Relaxed structures from a DFT study of Al substituting for Cu at the metastable form of the coincidence interface of Al-terminated θ-CuAl2(001) with Ta-terminated WC-type TaN(0001)

They can include metastable forms and reference structures, such as a clean host or a free molecule. Learned potentials proposed many of the starting structures, and made any amorphous part.

A slab (Al63Cu30N45Ta60), relaxed in r2SCAN with the first 48 atoms held:
198
Lattice="6.0007 6.0007 0 -12.0015 6.0007 0 0 0 35.87" pbc="T T F"
N 1.967 2.003 13.746
N -9.244 5.205 13.701
N -1.64 5.608 13.749
N 5.959 5.995 13.748
N -4.458 6.418 13.737
N -7.236 7.208 13.728
N -5.248 9.198 13.729
N -0.849 2.811 13.8
N -3.647 3.6 13.75
N 3.955 4.006 13.758
N -6.449 4.395 13.77
N 1.171 4.793 13.791
N 3.167 6.791 13.792
N 0.359 7.603 13.777
N -2.434 8.411 13.771
Ta -2.058 4.021 15.233
Ta -4.83 4.807 15.187
Ta -7.667 5.622 15.172
Ta -0.032 5.969 15.22
Ta -10.415 6.375 15.155
Ta -2.847 6.792 15.186
Ta 1.994 7.993 15.224
Ta -8.406 8.381 15.191
Ta -3.663 9.628 15.174
Ta -6.42 10.367 15.196
Ta -1.217 1.165 15.271
Ta 0.796 3.179 15.269
Ta 2.786 5.175 15.32
Ta -5.641 7.603 15.251
Ta -0.816 8.777 15.311
Cu -6.507 4.689 17.241
Cu -2.725 8.471 17.238
Cu -9.609 7.434 17.337
Cu -5.468 11.582 17.341
Cu -2.266 2.542 17.418
Cu -0.575 4.23 17.422
Al -4.4 3.554 17.631
Al -8.997 4.958 17.6
Al -4.42 6.395 17.588
Al -1.588 6.365 17.612
Al 1.157 6.792 17.597
Al -7.696 9.639 17.56
Al -7.13 7.01 17.697
Al -5.054 9.099 17.7
Al 0.059 1.906 17.804
Al 1.781 4.058 17.799
Al 3.898 6.176 17.794
Al -0.806 8.773 18.719
Ta -1.244 1.205 6.514
Ta 0.756 3.206 6.514
Ta -2.041 4.003 6.514
Ta -4.841 4.802 6.507
Ta 2.757 5.206 6.515
Ta -7.642 5.603 6.5
Ta -0.041 6.003 6.515
Ta -10.445 6.406 6.503
Ta -2.84 6.802 6.507
Ta -5.642 7.604 6.5
Ta 1.959 8.003 6.515
Ta -8.445 8.406 6.504
Ta -0.84 8.802 6.508
Ta -3.642 9.604 6.5
Ta -6.445 10.406 6.504
N 1.955 2.007 7.98
N -0.843 2.805 7.99
N -3.642 3.602 7.987
N 3.955 4.007 7.981
N -6.442 4.402 7.979
N 1.157 4.805 7.99
N -9.245 5.205 7.973
N -1.641 5.603 7.987
N 5.955 6.007 7.98
N -4.442 6.403 7.978
N 3.157 6.805 7.991
N -7.245 7.206 7.974
N 0.358 7.604 7.989
N -2.441 8.404 7.979
N -5.245 9.206 7.974
Ta -1.239 1.199 9.416
Ta 0.762 3.2 9.416
Ta -2.037 3.998 9.415
Ta -4.837 4.797 9.406
Ta 2.762 5.2 9.418
Ta -7.637 5.598 9.396
Ta -0.036 5.998 9.416
Ta -10.44 6.4 9.399
Ta -2.836 6.798 9.406
Ta -5.637 7.599 9.397
Ta 1.964 7.998 9.416
Ta -8.439 8.401 9.402
Ta -0.836 8.798 9.41
Ta -3.637 9.599 9.396
Ta -6.439 10.401 9.402
N -9.241 5.201 10.847
N 1.957 2.007 10.86
N -0.841 2.802 10.879
N -3.64 3.599 10.871
N 3.957 4.005 10.863
N -6.441 4.398 10.861
N 1.161 4.802 10.88
N -1.638 5.601 10.87
N 5.955 6.005 10.86
N -4.441 6.402 10.858
N 3.16 6.801 10.881
N -7.241 7.203 10.851
N 0.36 7.602 10.876
N -2.436 8.402 10.862
N -5.242 9.202 10.851
Ta -1.239 1.201 12.338
Ta 0.761 3.2 12.337
Ta -2.037 3.999 12.325
Ta -4.84 4.797 12.311
Ta 2.763 5.199 12.34
Ta -7.637 5.597 12.295
Ta -0.035 6 12.329
Ta -10.441 6.402 12.294
Ta -2.837 6.801 12.311
Ta -5.639 7.6 12.303
Ta 1.962 7.996 12.33
Ta -8.439 8.402 12.305
Ta -0.837 8.799 12.333
Ta -3.636 9.598 12.295
Ta -6.441 10.401 12.306
Cu -3.45 1.908 19.347
Cu -8.825 8.349 19.316
Cu -6.387 10.775 19.313
Cu -5.902 5.18 19.433
Cu 0.039 5.401 19.364
Cu -3.202 7.862 19.441
Al -1.908 3.862 19.837
Al -10.272 6.233 19.889
Al -1.157 1.063 20.366
Al 0.883 3.131 20.389
Al -8.304 4.279 20.58
Al -7.084 7.109 20.611
Al -5.142 9.05 20.611
Al 3.736 4.222 20.72
Al -3.842 5.807 20.732
Al -5.167 3.087 20.764
Al 1.895 6.07 20.765
Al -1.103 7.139 20.776
Cu -9.202 8.026 21.641
Cu -3.064 2.183 21.702
Cu -6.076 11.15 21.657
Cu -6.147 5.122 21.794
Cu -0.192 5.068 21.753
Cu -3.15 8.118 21.796
Al 0.802 1.145 22.876
Al 1.846 4.119 22.916
Al 3.852 6.112 22.909
Al -5.19 7.152 22.947
Al -7.087 9.038 22.86
Al -1.069 3.066 22.976
Al -8.228 6.056 22.956
Al 0.798 7.173 23.033
Al -1.122 9.109 22.988
Al -4.107 10.188 22.965
Al -4.083 4.199 23.059
Al -2.181 6.075 23.082
Cu -3.132 2.124 24.113
Cu -9.207 8.105 24.075
Cu -6.142 11.141 24.113
Cu -6.167 5.147 24.204
Cu -0.128 5.134 24.223
Cu -3.173 8.14 24.17
Al 3.786 4.157 24.985
Al -7.182 7.188 25.241
Al -1.105 1.17 25.346
Al -5.212 3.102 25.329
Al -8.269 4.229 25.337
Al -2.18 4.204 25.332
Al -10.211 6.141 25.319
Al -5.249 9.094 25.3
Al 0.792 3.104 25.385
Al -4.123 6.106 25.383
Al 1.928 6.11 25.393
Al -1.098 7.195 25.416
Cu -3.186 8.178 26.531
Cu -3.133 2.211 26.553
Cu -6.208 5.21 26.659
Cu -0.129 5.16 26.749
Cu -9.255 8.183 26.665
Cu -6.352 11.095 26.704
Al 3.153 4.576 27.363
Al -6.92 8.715 27.447
Al -8.353 6.031 27.515
Al -4.193 4.228 27.618
Al 0.7 7.458 27.617
Al -2.234 6.218 27.792
Al -1.236 9.242 27.753
Al -4.252 10.072 27.777
Al -1.613 3.544 27.949
Al -10.983 6.775 27.876
Al -4.983 7.024 27.916
Al 4.224 6.831 28.152
Al 1.02 3.407 28.329
Al 1.845 5.781 29.273
Al -3.104 8.231 29.334

A slab (Al63Cu30N45Ta60), relaxed in r2SCAN with the first 48 atoms held:
198
Lattice="6.0007 6.0007 0 -12.0015 6.0007 0 0 0 35.87" pbc="T T F"
N 1.967 2.003 13.746
N -9.244 5.205 13.701
N -1.64 5.608 13.749
N 5.959 5.995 13.748
N -4.458 6.418 13.737
N -7.236 7.208 13.728
N -5.248 9.198 13.729
N -0.849 2.811 13.8
N -3.647 3.6 13.75
N 3.955 4.006 13.758
N -6.449 4.395 13.77
N 1.171 4.793 13.791
N 3.167 6.791 13.792
N 0.359 7.603 13.777
N -2.434 8.411 13.771
Ta -2.058 4.021 15.233
Ta -4.83 4.807 15.187
Ta -7.667 5.622 15.172
Ta -0.032 5.969 15.22
Ta -10.415 6.375 15.155
Ta -2.847 6.792 15.186
Ta 1.994 7.993 15.224
Ta -8.406 8.381 15.191
Ta -3.663 9.628 15.174
Ta -6.42 10.367 15.196
Ta -1.217 1.165 15.271
Ta 0.796 3.179 15.269
Ta 2.786 5.175 15.32
Ta -5.641 7.603 15.251
Ta -0.816 8.777 15.311
Cu -6.507 4.689 17.241
Cu -2.725 8.471 17.238
Cu -9.609 7.434 17.337
Cu -5.468 11.582 17.341
Cu -2.266 2.542 17.418
Cu -0.575 4.23 17.422
Al -4.4 3.554 17.631
Al -8.997 4.958 17.6
Al -4.42 6.395 17.588
Al -1.588 6.365 17.612
Al 1.157 6.792 17.597
Al -7.696 9.639 17.56
Al -7.13 7.01 17.697
Al -5.054 9.099 17.7
Al 0.059 1.906 17.804
Al 1.781 4.058 17.799
Al 3.898 6.176 17.794
Al -0.806 8.773 18.719
Ta -1.244 1.205 6.514
Ta 0.756 3.206 6.514
Ta -2.042 4.003 6.514
Ta -4.841 4.802 6.507
Ta 2.757 5.206 6.514
Ta -7.642 5.603 6.5
Ta -0.041 6.003 6.515
Ta -10.445 6.406 6.503
Ta -2.84 6.802 6.507
Ta -5.642 7.604 6.5
Ta 1.959 8.003 6.515
Ta -8.445 8.406 6.504
Ta -0.84 8.802 6.508
Ta -3.642 9.604 6.5
Ta -6.445 10.406 6.504
N 1.955 2.007 7.98
N -0.843 2.805 7.99
N -3.642 3.603 7.987
N 3.955 4.007 7.981
N -6.442 4.402 7.979
N 1.157 4.805 7.99
N -9.245 5.205 7.973
N -1.641 5.603 7.987
N 5.955 6.007 7.98
N -4.442 6.403 7.978
N 3.157 6.805 7.99
N -7.245 7.206 7.973
N 0.358 7.604 7.988
N -2.441 8.404 7.979
N -5.245 9.206 7.974
Ta -1.239 1.199 9.416
Ta 0.762 3.2 9.415
Ta -2.037 3.998 9.415
Ta -4.837 4.797 9.405
Ta 2.762 5.2 9.417
Ta -7.637 5.598 9.396
Ta -0.036 5.998 9.416
Ta -10.44 6.4 9.399
Ta -2.836 6.798 9.405
Ta -5.637 7.599 9.397
Ta 1.964 7.998 9.416
Ta -8.439 8.401 9.401
Ta -0.836 8.798 9.409
Ta -3.637 9.599 9.396
Ta -6.439 10.401 9.402
N -9.241 5.202 10.846
N 1.957 2.006 10.859
N -0.841 2.802 10.879
N -3.64 3.599 10.87
N 3.957 4.005 10.863
N -6.441 4.398 10.861
N 1.161 4.802 10.88
N -1.638 5.602 10.87
N 5.956 6.005 10.86
N -4.441 6.402 10.858
N 3.16 6.801 10.881
N -7.241 7.203 10.851
N 0.36 7.602 10.875
N -2.436 8.402 10.861
N -5.242 9.202 10.851
Ta -1.239 1.2 12.337
Ta 0.761 3.2 12.336
Ta -2.037 3.998 12.325
Ta -4.84 4.797 12.311
Ta 2.763 5.199 12.34
Ta -7.637 5.597 12.295
Ta -0.035 6 12.329
Ta -10.441 6.402 12.293
Ta -2.837 6.801 12.31
Ta -5.639 7.6 12.303
Ta 1.962 7.997 12.33
Ta -8.439 8.402 12.305
Ta -0.837 8.799 12.333
Ta -3.636 9.598 12.295
Ta -6.441 10.401 12.306
Cu -3.447 1.898 19.328
Cu -8.819 8.338 19.329
Cu -6.388 10.775 19.305
Cu -5.933 5.187 19.445
Cu 0.019 5.394 19.372
Cu -3.196 7.895 19.445
Al -1.934 3.876 19.859
Al -10.264 6.231 19.892
Al -1.138 1.077 20.349
Al 0.884 3.136 20.392
Al -8.295 4.287 20.609
Al -7.064 7.115 20.643
Al -5.138 9.053 20.614
Al -5.157 3.09 20.741
Al 3.747 4.223 20.712
Al -3.874 5.857 20.72
Al 1.897 6.059 20.744
Al -1.11 7.147 20.773
Cu -6.057 11.165 21.633
Cu -3.059 2.168 21.662
Cu -9.175 8.051 21.662
Cu -6.128 5.108 21.827
Cu -0.168 5.094 21.772
Cu -3.147 8.123 21.815
Al 0.824 1.176 22.858
Al -1.06 3.068 22.882
Al 3.864 6.087 22.889
Al -7.075 9.049 22.873
Al -4.059 10.216 22.919
Al 1.871 4.138 22.951
Al -4.046 4.197 22.985
Al -8.176 6.058 22.99
Al -5.181 7.121 22.979
Al 0.79 7.17 23.001
Al -1.135 9.115 23.013
Al -2.186 6.086 23.064
Cu -6.117 11.148 24.044
Cu -3.102 2.09 24.068
Cu -9.149 8.112 24.081
Cu -3.191 8.144 24.22
Cu -6.14 5.116 24.291
Cu -0.151 5.156 24.267
Al -5.269 9.1 25.12
Al -5.108 3.035 25.172
Al -2.203 4.111 25.178
Al 3.857 4.114 25.169
Al 1.989 6.049 25.248
Al -10.08 6.101 25.243
Al -1.075 1.139 25.259
Al 0.818 3.018 25.291
Al -7.145 7.159 25.281
Al -8.23 4.174 25.44
Al -4.102 6.056 25.418
Al -1.199 7.306 25.381
Cu -6.156 11.011 26.516
Cu -3.224 2.053 26.603
Cu -9.099 8.182 26.636
Cu -3.475 8.177 26.628
Cu -6.083 4.72 26.821
Al -0.194 5.275 26.824
Al -1.107 2.89 27.497
Al -3.568 4.293 27.461
Al 0.892 0.965 27.614
Al -8.069 6.104 27.603
Al 0.39 8.046 27.568
Al -6.183 8.55 27.55
Cu 4.401 6.549 27.692
Al -4.132 10.42 27.707
Al 3.908 4.206 27.925
Al 1.372 3.54 28.033
Al -2.201 6.612 28.039
Al 2.058 6.132 28.088
Al -4.934 6.376 28.187
Al -1.748 9.379 28.16
Al -3.868 8.389 29.386

A slab (Al63Cu30N45Ta60), relaxed in r2SCAN with the first 48 atoms held:
198
Lattice="6.0007 6.0007 0 -12.0015 6.0007 0 0 0 35.87" pbc="T T F"
N 1.967 2.003 13.746
N -9.244 5.205 13.701
N -1.64 5.608 13.749
N 5.959 5.995 13.748
N -4.458 6.418 13.737
N -7.236 7.208 13.728
N -5.248 9.198 13.729
N -0.849 2.811 13.8
N -3.647 3.6 13.75
N 3.955 4.006 13.758
N -6.449 4.395 13.77
N 1.171 4.793 13.791
N 3.167 6.791 13.792
N 0.359 7.603 13.777
N -2.434 8.411 13.771
Ta -2.058 4.021 15.233
Ta -4.83 4.807 15.187
Ta -7.667 5.622 15.172
Ta -0.032 5.969 15.22
Ta -10.415 6.375 15.155
Ta -2.847 6.792 15.186
Ta 1.994 7.993 15.224
Ta -8.406 8.381 15.191
Ta -3.663 9.628 15.174
Ta -6.42 10.367 15.196
Ta -1.217 1.165 15.271
Ta 0.796 3.179 15.269
Ta 2.786 5.175 15.32
Ta -5.641 7.603 15.251
Ta -0.816 8.777 15.311
Cu -6.507 4.689 17.241
Cu -2.725 8.471 17.238
Cu -9.609 7.434 17.337
Cu -5.468 11.582 17.341
Cu -2.266 2.542 17.418
Cu -0.575 4.23 17.422
Al -4.4 3.554 17.631
Al -8.997 4.958 17.6
Al -4.42 6.395 17.588
Al -1.588 6.365 17.612
Al 1.157 6.792 17.597
Al -7.696 9.639 17.56
Al -7.13 7.01 17.697
Al -5.054 9.099 17.7
Al 0.059 1.906 17.804
Al 1.781 4.058 17.799
Al 3.898 6.176 17.794
Al -0.806 8.773 18.719
Ta -1.244 1.205 6.514
Ta 0.756 3.206 6.514
Ta -2.042 4.003 6.514
Ta -4.841 4.802 6.507
Ta 2.757 5.206 6.514
Ta -7.642 5.603 6.5
Ta -0.041 6.003 6.515
Ta -10.445 6.406 6.503
Ta -2.84 6.802 6.507
Ta -5.642 7.604 6.5
Ta 1.959 8.003 6.515
Ta -8.445 8.406 6.504
Ta -0.84 8.802 6.508
Ta -3.642 9.604 6.5
Ta -6.445 10.406 6.504
N 1.955 2.007 7.98
N -0.843 2.805 7.99
N -3.642 3.603 7.987
N 3.955 4.007 7.981
N -6.442 4.402 7.979
N 1.157 4.805 7.99
N -9.245 5.205 7.973
N -1.641 5.603 7.987
N 5.955 6.007 7.98
N -4.442 6.403 7.978
N 3.157 6.805 7.99
N -7.245 7.206 7.973
N 0.358 7.604 7.988
N -2.441 8.404 7.979
N -5.245 9.206 7.974
Ta -1.239 1.199 9.416
Ta 0.762 3.2 9.416
Ta -2.037 3.998 9.415
Ta -4.837 4.797 9.406
Ta 2.762 5.2 9.417
Ta -7.637 5.598 9.396
Ta -0.036 5.998 9.416
Ta -10.44 6.4 9.399
Ta -2.836 6.798 9.406
Ta -5.637 7.599 9.397
Ta 1.964 7.998 9.416
Ta -8.439 8.401 9.401
Ta -0.836 8.798 9.41
Ta -3.637 9.599 9.396
Ta -6.439 10.401 9.402
N -9.241 5.202 10.846
N 1.957 2.007 10.859
N -0.841 2.802 10.879
N -3.64 3.599 10.87
N 3.957 4.005 10.863
N -6.441 4.398 10.861
N 1.161 4.802 10.88
N -1.638 5.602 10.87
N 5.955 6.005 10.86
N -4.441 6.402 10.858
N 3.16 6.801 10.881
N -7.241 7.203 10.851
N 0.36 7.602 10.876
N -2.436 8.402 10.861
N -5.242 9.202 10.851
Ta -1.239 1.2 12.337
Ta 0.761 3.2 12.336
Ta -2.037 3.999 12.325
Ta -4.84 4.798 12.311
Ta 2.763 5.199 12.34
Ta -7.637 5.597 12.295
Ta -0.035 6 12.329
Ta -10.441 6.402 12.293
Ta -2.837 6.801 12.311
Ta -5.639 7.6 12.303
Ta 1.962 7.997 12.33
Ta -8.439 8.402 12.305
Ta -0.837 8.799 12.333
Ta -3.636 9.598 12.295
Ta -6.441 10.4 12.306
Cu -8.839 8.346 19.33
Cu -6.39 10.783 19.322
Cu -3.452 1.911 19.351
Cu -5.925 5.192 19.44
Cu 0.046 5.407 19.355
Cu -3.215 7.889 19.438
Al -1.909 3.858 19.824
Al -10.276 6.231 19.875
Al -1.168 1.065 20.377
Al 0.88 3.113 20.377
Al -8.304 4.282 20.579
Al -7.097 7.12 20.636
Al -5.161 9.043 20.626
Al 3.754 4.201 20.74
Al -3.858 5.829 20.708
Al -5.175 3.099 20.762
Al 1.912 6.053 20.755
Al -1.115 7.144 20.758
Cu -3.097 2.157 21.718
Cu -0.196 5.048 21.707
Cu -9.208 8.033 21.68
Cu -6.078 11.15 21.67
Cu -6.146 5.135 21.815
Cu -3.16 8.126 21.793
Al 0.788 1.147 22.904
Al -1.099 3.047 22.938
Al 1.866 4.125 22.936
Al 3.848 6.105 22.939
Al -7.095 9.05 22.919
Al -4.08 4.197 23.026
Al -8.233 6.05 22.968
Al -2.204 6.063 23.027
Al -5.178 7.157 22.979
Al 0.774 7.18 22.992
Al -1.137 9.122 22.966
Al -4.106 10.18 22.969
Cu -0.146 5.102 24.112
Cu -9.206 8.113 24.122
Cu -6.154 11.122 24.116
Cu -3.154 2.114 24.151
Cu -3.143 8.13 24.186
Cu -6.15 5.157 24.258
Al -5.237 3.045 25.195
Al 3.814 4.127 25.169
Al -7.209 7.237 25.206
Al -1.133 1.152 25.313
Al 0.753 3.033 25.297
Al -8.316 4.228 25.32
Al -2.209 4.168 25.283
Al 1.908 6.039 25.275
Al -10.189 6.127 25.322
Al -1.105 7.116 25.326
Al -5.194 9.082 25.271
Al -3.989 6.139 25.44
Cu -0.154 5.084 26.579
Cu -3.041 8.181 26.589
Cu -3.391 2.218 26.654
Al -6.164 5.224 26.679
Cu -6.256 10.991 26.669
Cu -9.172 8.217 26.754
Al -6.62 8.408 27.505
Al 0.684 1.065 27.608
Al -1.369 3.173 27.671
Al -8.43 6.045 27.733
Cu 4.196 6.713 27.707
Al -0.053 8.42 27.675
Al -4.223 10.084 27.7
Al -1.964 6.214 27.829
Al -3.949 4.345 27.855
Al 3.644 4.399 27.866
Al 1.182 3.645 28.013
Al 1.643 6.315 27.962
Al -4.535 7.015 28.412
Al -2.393 8.663 29.064
Al -6.4 4.771 29.227

A slab (Al62Cu31N45Ta60), relaxed in r2SCAN with the first 48 atoms held:
198
Lattice="6.0007 6.0007 0 -12.0015 6.0007 0 0 0 35.87" pbc="T T F"
N 1.967 2.003 13.746
N -9.244 5.205 13.701
N -1.64 5.608 13.749
N 5.959 5.995 13.748
N -4.458 6.418 13.737
N -7.236 7.208 13.728
N -5.248 9.198 13.729
N -0.849 2.811 13.8
N -3.647 3.6 13.75
N 3.955 4.006 13.758
N -6.449 4.395 13.77
N 1.171 4.793 13.791
N 3.167 6.791 13.792
N 0.359 7.603 13.777
N -2.434 8.411 13.771
Ta -2.058 4.021 15.233
Ta -4.83 4.807 15.187
Ta -7.667 5.622 15.172
Ta -0.032 5.969 15.22
Ta -10.415 6.375 15.155
Ta -2.847 6.792 15.186
Ta 1.994 7.993 15.224
Ta -8.406 8.381 15.191
Ta -3.663 9.628 15.174
Ta -6.42 10.367 15.196
Ta -1.217 1.165 15.271
Ta 0.796 3.179 15.269
Ta 2.786 5.175 15.32
Ta -5.641 7.603 15.251
Ta -0.816 8.777 15.311
Cu -6.507 4.689 17.241
Cu -2.725 8.471 17.238
Cu -9.609 7.434 17.337
Cu -5.468 11.582 17.341
Cu -2.266 2.542 17.418
Cu -0.575 4.23 17.422
Al -4.4 3.554 17.631
Al -8.997 4.958 17.6
Al -4.42 6.395 17.588
Al -1.588 6.365 17.612
Al 1.157 6.792 17.597
Al -7.696 9.639 17.56
Al -7.13 7.01 17.697
Al -5.054 9.099 17.7
Al 0.059 1.906 17.804
Al 1.781 4.058 17.799
Al 3.898 6.176 17.794
Al -0.806 8.773 18.719
Ta -1.244 1.205 6.514
Ta 0.756 3.206 6.513
Ta -2.042 4.003 6.514
Ta -4.841 4.802 6.507
Ta 2.757 5.206 6.514
Ta -7.642 5.603 6.5
Ta -0.041 6.003 6.515
Ta -10.445 6.406 6.503
Ta -2.84 6.802 6.507
Ta -5.642 7.604 6.5
Ta 1.959 8.003 6.515
Ta -8.445 8.406 6.504
Ta -0.84 8.802 6.508
Ta -3.642 9.604 6.5
Ta -6.445 10.406 6.504
N 1.955 2.007 7.98
N -0.843 2.805 7.989
N -3.642 3.603 7.987
N 3.955 4.007 7.981
N -6.442 4.402 7.979
N 1.157 4.805 7.99
N -9.245 5.205 7.973
N -1.641 5.603 7.987
N 5.955 6.007 7.98
N -4.442 6.403 7.978
N 3.157 6.805 7.99
N -7.245 7.206 7.973
N 0.359 7.604 7.988
N -2.441 8.404 7.979
N -5.245 9.206 7.974
Ta -1.239 1.199 9.416
Ta 0.762 3.2 9.415
Ta -2.037 3.998 9.415
Ta -4.837 4.797 9.405
Ta 2.762 5.2 9.417
Ta -7.637 5.598 9.396
Ta -0.036 5.998 9.416
Ta -10.44 6.4 9.399
Ta -2.836 6.798 9.405
Ta -5.637 7.599 9.397
Ta 1.964 7.998 9.416
Ta -8.439 8.401 9.401
Ta -0.836 8.798 9.409
Ta -3.637 9.599 9.396
Ta -6.439 10.401 9.402
N -9.241 5.202 10.846
N 1.957 2.007 10.859
N -0.841 2.802 10.879
N -3.64 3.599 10.87
N 3.957 4.005 10.863
N -6.441 4.398 10.861
N 1.161 4.802 10.88
N -1.638 5.602 10.87
N 5.955 6.005 10.86
N -4.441 6.402 10.858
N 3.16 6.801 10.881
N -7.241 7.203 10.851
N 0.36 7.602 10.875
N -2.436 8.402 10.861
N -5.242 9.202 10.851
Ta -1.239 1.201 12.337
Ta 0.761 3.2 12.336
Ta -2.037 3.998 12.325
Ta -4.84 4.798 12.311
Ta 2.763 5.199 12.34
Ta -7.637 5.597 12.295
Ta -0.035 6 12.329
Ta -10.441 6.402 12.293
Ta -2.837 6.801 12.31
Ta -5.639 7.6 12.303
Ta 1.962 7.997 12.33
Ta -8.439 8.402 12.305
Ta -0.837 8.799 12.333
Ta -3.636 9.598 12.295
Ta -6.441 10.401 12.306
Cu -3.46 1.921 19.34
Cu 0.042 5.405 19.346
Cu -8.818 8.344 19.321
Cu -6.369 10.768 19.316
Cu -3.209 7.876 19.449
Cu -5.934 5.174 19.459
Al -1.908 3.864 19.833
Al -10.253 6.22 19.896
Al -1.143 1.048 20.355
Al 0.891 3.114 20.362
Al -8.292 4.261 20.61
Al -7.074 7.109 20.644
Al -5.141 9.034 20.628
Al 3.773 4.205 20.729
Al -3.886 5.827 20.743
Al 1.917 6.051 20.725
Al -5.186 3.087 20.778
Al -1.121 7.132 20.759
Cu -9.188 8.036 21.649
Cu -3.067 2.158 21.674
Cu -0.18 5.051 21.698
Cu -6.054 11.127 21.666
Cu -3.158 8.106 21.823
Cu -6.15 5.119 21.86
Al 0.813 1.139 22.849
Al -1.058 3.034 22.894
Al 1.888 4.135 22.907
Al 3.884 6.083 22.906
Al -7.075 9.039 22.918
Al -8.221 6.048 22.969
Al -2.202 6.037 23.019
Al -5.179 7.12 23.036
Al 0.792 7.183 22.968
Al -1.124 9.121 23.032
Al -4.087 10.159 22.989
Al -4.107 4.185 23.061
Cu -3.113 2.105 24.057
Cu -0.124 5.105 24.1
Cu -9.188 8.141 24.077
Cu -6.125 11.087 24.122
Cu -3.13 8.101 24.217
Cu -6.159 5.12 24.383
Al 3.857 4.134 25.186
Al -2.152 4.15 25.247
Al 1.957 6.047 25.238
Al -10.176 6.141 25.194
Al -7.231 7.204 25.2
Al -1.069 1.121 25.265
Al -5.15 3.03 25.312
Al 0.788 3.054 25.271
Al -1.047 7.133 25.291
Al -5.193 9.031 25.324
Al -8.319 4.192 25.401
Al -4.022 6.074 25.442
Cu -3.146 2.121 26.47
Cu -0.082 5.138 26.547
Cu -3.006 8.059 26.604
Cu -9.162 8.303 26.721
Cu -6.147 10.982 26.719
Al -6.245 5.231 26.966
Al 0.665 1.197 27.516
Al -8.835 6.041 27.523
Al -6.714 8.299 27.522
Al -3.919 4.139 27.604
Al -1.304 3.204 27.669
Cu 4.283 6.707 27.734
Al -2.034 5.968 27.783
Al -0.274 8.19 27.756
Al 3.723 4.414 27.921
Al 1.728 6.433 27.933
Al 1.235 3.75 27.997
Al -4.362 9.699 27.955
Cu -1.963 9.914 28.005
Al -4.572 6.861 28.217
Al -2.577 8.033 29.381
